Relaxed structures: P-1 HfZrO4(110) [baddeleyite (110)] on R-3 ZnSnF6(11-20)

1 cell of HfZrO4(110) on 1 of ZnSnF6(11-20), with [001] along [1-10-1]; the film is strained by +3.7% and +1.6% in the plane and −1.7% along its normal. The learned potential PET-MAD placed the film on the substrate, for up to three pairs of terminations. DFT then relaxed up to 6 Å on each side of the interface, with the rest of the substrate held and the rest of the film rigid, and the same atoms of each slab alone.

The interface (48 F, 10 Hf, 40 O, 8 Sn, 8 Zn and 10 Zr atoms), relaxed in r2SCAN+rVV10:
124
Lattice="5.4848 0 0 0.9266 7.3637 0 0 0 51.2" pbc="T T F"
F 2.641 7.104 6.796
F 5.364 6.766 7.68
F 2.973 1.997 7.86
Sn 3.685 7.358 8.358
Zn 3.315 3.557 8.833
F 3.314 5.417 9.008
F 5.126 3.164 9.441
F 1.17 0.506 9.461
F 3.753 0.467 10.06
F 2.205 3.103 10.373
F 0.733 5.457 10.373
Zn 5.472 0.005 10.982
Sn 0.487 3.679 11.171
F 5.67 1.848 11.815
F 4.224 4.214 11.924
F 2.6 6.84 12.012
F 5.327 6.837 12.653
F 1.456 4.231 12.787
F 2.968 1.823 12.857
Sn 2.742 0 13.596
Zn 3.206 3.682 13.596
F 3.444 5.541 14.335
F 1.05 0.547 14.465
F 4.93 3.14 14.487
F 3.761 0.542 15.205
F 2.155 3.135 15.226
F 6.173 5.504 15.357
Zn 0 0 16.096
Sn 0.463 3.682 16.096
F 0.238 1.859 16.835
F 4.256 4.229 16.965
F 2.651 6.822 16.987
F 1.481 4.223 17.705
F 5.361 6.817 17.726
F 2.968 1.823 17.857
Sn 2.742 0 18.596
Zn 3.206 3.682 18.596
F 3.444 5.541 19.335
F 1.05 0.547 19.465
F 4.93 3.14 19.487
F 3.761 0.542 20.205
F 2.155 3.135 20.226
F 6.173 5.504 20.357
Zn 0 0 21.096
Sn 0.463 3.682 21.096
F 0.24 1.863 21.832
F 4.26 4.192 21.971
F 2.634 6.907 22.057
F 1.503 4.22 22.672
F 5.365 6.835 22.729
F 2.991 1.802 22.986
Zn 3.218 3.666 23.62
Sn 3.698 7.339 23.661
F 3.45 5.5 24.236
F 5.014 3.196 24.535
F 1.131 0.43 24.713
F 2.115 3.221 25.196
F 3.832 0.265 25.298
F 1.105 5.42 25.791
Sn 5.916 3.573 26.241
Zn 1.094 7.292 26.387
F 4.172 4.814 26.535
F 4.443 2.154 26.833
F 1.38 1.791 26.935
O 5.519 7.07 28.015
O 2.865 6.949 28.118
O 5.911 4.099 28.161
Zr 3.121 1.375 28.3
Hf 4.086 5.314 28.52
O 3.111 3.484 28.69
O 1.463 1.644 29.601
Hf 1.343 7.232 29.7
Zr 1.404 3.717 29.939
O 4.193 1.174 30.01
O 2.599 5.51 30.17
O 5.347 5.48 30.188
O 2.847 3.235 31.638
O 5.575 3.263 31.579
O 0.327 0.224 31.747
Zr 4.071 5.03 31.865
Hf 4.114 1.524 32.033
O 4.032 7.094 32.25
O 2.317 5.273 33.071
Hf 1.335 3.461 33.303
Zr 2.29 7.329 33.489
O 5.084 4.737 33.593
O 2.606 1.768 33.705
O 5.364 1.736 33.767
O 0.981 6.851 35.137
O 3.739 6.817 35.2
O 1.261 3.849 35.311
Zr 4.055 1.257 35.416
Hf 5.01 5.125 35.603
O 4.029 3.313 35.834
O 2.291 1.488 36.635
Hf 2.236 7.04 36.867
Zr 2.264 3.544 37.053
O 5.058 0.952 37.158
O 0.78 5.314 37.331
O 3.507 5.347 37.27
O 0.955 3.065 38.702
O 3.713 3.032 38.765
O 1.235 0.064 38.876
Zr 4.956 4.836 38.981
Hf 4.984 1.34 39.167
O 4.929 6.891 39.399
O 3.228 5.064 40.215
Hf 2.202 3.265 40.392
Zr 3.202 7.162 40.572
O 5.986 4.58 40.734
O 3.455 1.579 40.812
O 0.742 1.52 40.904
O 1.955 6.61 42.214
O 2.095 3.548 42.422
O 4.692 6.732 42.357
Zr 5.04 1.081 42.687
Hf 5.949 4.984 42.816
O 4.905 3.169 42.917
Hf 3.136 6.835 43.866
Zr 3.208 3.477 44.002
O 3.317 1.354 44.052
O 0.676 0.743 44.255
O 4.399 5.177 44.322
O 1.861 5.111 44.376

The strained slab of P-1 HfZrO4(110) [baddeleyite (110)] alone (10 Hf, 40 O and 10 Zr atoms), relaxed in r2SCAN+rVV10:
60
Lattice="5.4848 0 0 0.9266 7.3637 0 0 0 30.24" pbc="T T F"
O 2.878 6.979 7.035
O 5.42 7.043 6.985
O 5.677 4.039 7.115
O 3.035 3.436 7.303
Zr 3.148 1.322 7.352
Hf 4.151 5.323 7.488
O 1.469 1.621 8.453
Hf 1.34 7.173 8.536
Zr 1.321 3.71 8.673
O 4.274 1.248 8.931
O 2.606 5.422 8.998
O 5.342 5.541 9.14
O 5.621 3.272 10.448
O 2.907 3.211 10.542
O 0.38 0.208 10.617
Zr 4.089 4.992 10.777
Hf 4.159 1.522 10.957
O 4.063 7.09 11.132
O 2.359 5.264 11.954
Hf 1.378 3.452 12.186
Zr 2.332 7.32 12.372
O 5.126 4.728 12.476
O 2.649 1.759 12.588
O 5.406 1.726 12.65
O 1.024 6.841 14.02
O 3.781 6.808 14.084
O 1.304 3.84 14.194
Zr 4.097 1.248 14.299
Hf 5.052 5.116 14.486
O 4.071 3.303 14.717
O 2.333 1.479 15.518
Hf 2.279 7.03 15.75
Zr 2.307 3.534 15.936
O 5.1 0.942 16.041
O 0.822 5.304 16.215
O 3.549 5.337 16.153
O 3.756 3.023 17.648
O 0.998 3.056 17.585
O 1.278 0.054 17.759
Zr 4.998 4.826 17.864
Hf 5.026 1.33 18.05
O 4.972 6.882 18.282
O 3.27 5.054 19.098
Hf 2.244 3.255 19.276
Zr 3.244 7.153 19.455
O 6.028 4.571 19.618
O 3.497 1.57 19.695
O 0.784 1.511 19.787
O 1.997 6.6 21.097
O 4.734 6.723 21.24
O 2.137 3.538 21.305
Zr 5.082 1.071 21.57
Hf 5.992 4.975 21.699
O 4.947 3.159 21.8
Hf 3.179 6.826 22.749
O 3.359 1.345 22.935
Zr 3.25 3.468 22.885
O 0.718 0.733 23.138
O 4.441 5.168 23.205
O 1.903 5.101 23.259
